Relaxed structures: I4/mcm KN3(100) on I41/amd YVO4(100)

1 cell of KN3(100) on 1 of YVO4(100), with [010] along [001]; the film is strained by +3.7% and +2.9% in the plane and −1.7% along its normal. The learned potential PET-MAD placed the film on the substrate, for up to three pairs of terminations. DFT then relaxed up to 6 Å on each side of the interface, with the rest of the substrate held and the rest of the film rigid, and the same atoms of each slab alone.

The interface (12 K, 36 N, 48 O, 12 V and 12 Y atoms), relaxed in r2SCAN+rVV10:
120
Lattice="6.2837 0 0 0 7.1039 0 0 0 51.2" pbc="T T F"
O 5.881 0.001 6.686
O 5.119 3.547 6.685
O 3.581 1.297 7.82
O 1.136 2.249 7.819
O 1.136 4.851 7.814
O 3.584 5.801 7.817
V 6.276 3.55 7.871
V 4.726 7.101 7.874
Y 3.182 3.549 8.011
Y 1.534 7.101 8.01
O 5.217 3.552 9.249
O 5.785 7.098 9.251
O 2.678 3.553 10.187
O 2.038 7.1 10.188
V 3.14 0 11.499
O 4.229 1.308 11.502
O 0.488 2.243 11.502
V 1.575 3.552 11.498
Y 4.727 3.552 11.473
O 0.484 4.859 11.503
O 4.228 5.795 11.507
Y 6.272 7.103 11.475
O 2.048 0 12.803
O 2.665 3.552 12.803
O 5.807 0 13.729
O 5.189 3.552 13.729
Y 1.571 0 15.042
V 4.713 0 15.042
O 3.619 1.313 15.042
O 1.094 2.239 15.042
V 0 3.552 15.042
Y 3.142 3.552 15.042
O 1.094 4.865 15.042
O 3.619 5.79 15.042
O 5.807 0 16.356
O 5.189 3.552 16.356
O 2.048 0 17.28
O 2.665 3.552 17.28
Y 0 0 18.594
V 3.142 0 18.594
O 4.236 1.313 18.594
O 0.477 2.239 18.594
V 1.571 3.552 18.594
Y 4.713 3.552 18.594
O 0.477 4.865 18.594
O 4.236 5.79 18.594
O 2.048 0 19.907
O 2.665 3.552 19.907
O 5.807 0 20.832
O 5.189 3.552 20.832
Y 1.571 0 22.142
V 4.713 0 22.141
O 3.624 1.311 22.142
O 1.089 2.241 22.143
Y 3.142 3.552 22.142
V 6.283 3.552 22.142
O 1.089 4.863 22.142
O 3.624 5.793 22.142
O 5.797 0 23.46
O 5.199 3.553 23.46
O 2.043 0 24.375
O 2.669 3.554 24.376
Y 0.032 0.001 25.683
V 3.166 0 25.674
O 4.261 1.317 25.727
O 0.45 2.237 25.726
V 1.546 3.552 25.674
Y 4.68 3.552 25.684
O 0.451 4.869 25.728
O 4.263 5.789 25.727
O 2.58 3.549 26.989
O 2.132 7.102 26.989
N 5.959 0.017 28.093
N 5.036 3.565 28.094
N 5.194 0.007 28.977
K 2.349 1.771 28.953
N 5.801 3.557 28.978
K 2.364 5.323 28.953
N 0.264 3.549 29.886
N 4.448 7.102 29.887
N 3.27 3.545 31.132
N 1.441 7.096 31.132
N 2.418 3.544 31.944
N 2.293 7.095 31.944
K 5.498 1.77 31.958
K 5.497 5.322 31.958
N 1.565 3.543 32.754
N 3.147 7.095 32.754
N 4.647 3.543 34.096
N 0.066 7.096 34.096
K 2.356 1.768 34.917
N 5.498 3.543 34.917
K 2.355 5.32 34.917
N 5.498 7.095 34.917
N 0.066 3.544 35.738
N 4.647 7.095 35.738
N 3.208 3.544 37.074
N 1.505 7.095 37.075
K 5.497 1.768 37.895
N 2.356 3.543 37.895
K 5.498 5.32 37.895
N 2.356 7.095 37.896
N 1.505 3.543 38.716
N 3.208 7.096 38.717
N 4.606 3.546 40.049
N 0.112 7.098 40.051
N 5.478 3.541 40.836
N 5.524 7.093 40.838
K 2.355 1.766 40.929
K 2.355 5.319 40.932
N 0.063 3.54 41.628
N 4.654 7.088 41.628
N 3.261 3.538 43.19
N 1.458 7.095 43.184
K 5.496 1.762 43.755
K 5.503 5.314 43.755
N 2.28 3.537 43.855
N 2.437 7.089 43.853
N 1.308 3.534 44.5
N 3.406 7.084 44.503

The strained slab of I4/mcm KN3(100) alone (12 K and 36 N atoms), relaxed in r2SCAN+rVV10:
48
Lattice="6.2837 0 0 0 7.1039 0 0 0 30.24" pbc="T T F"
N 4.435 3.533 7.029
N 0.278 7.085 7.028
N 5.409 3.534 7.671
N 5.588 7.087 7.671
K 2.355 1.759 7.797
K 2.358 5.311 7.795
N 0.11 3.535 8.335
N 4.604 7.089 8.337
N 3.206 3.537 9.912
N 1.506 7.086 9.912
K 5.497 1.761 10.604
K 5.497 5.314 10.602
N 2.332 3.538 10.7
N 2.38 7.089 10.7
N 1.456 3.538 11.486
N 3.256 7.091 11.486
N 4.646 3.537 12.81
N 0.065 7.09 12.809
K 2.355 1.762 13.631
N 5.497 3.538 13.631
K 2.354 5.314 13.631
N 5.497 7.09 13.63
N 0.065 3.538 14.452
N 4.646 7.089 14.451
N 3.207 3.538 15.787
N 1.504 7.089 15.788
K 5.496 1.762 16.609
N 2.355 3.538 16.608
K 5.496 5.314 16.609
N 2.355 7.09 16.609
N 1.504 3.537 17.43
N 3.207 7.09 17.43
N 4.605 3.54 18.762
N 0.111 7.092 18.764
N 5.477 3.535 19.549
K 2.354 1.76 19.642
K 2.354 5.313 19.646
N 5.523 7.087 19.551
N 0.061 3.534 20.341
N 4.653 7.082 20.341
N 3.26 3.532 21.903
N 1.457 7.089 21.897
K 5.495 1.756 22.468
K 5.502 5.308 22.468
N 2.279 3.531 22.569
N 2.436 7.083 22.567
N 1.307 3.528 23.213
N 3.405 7.078 23.216
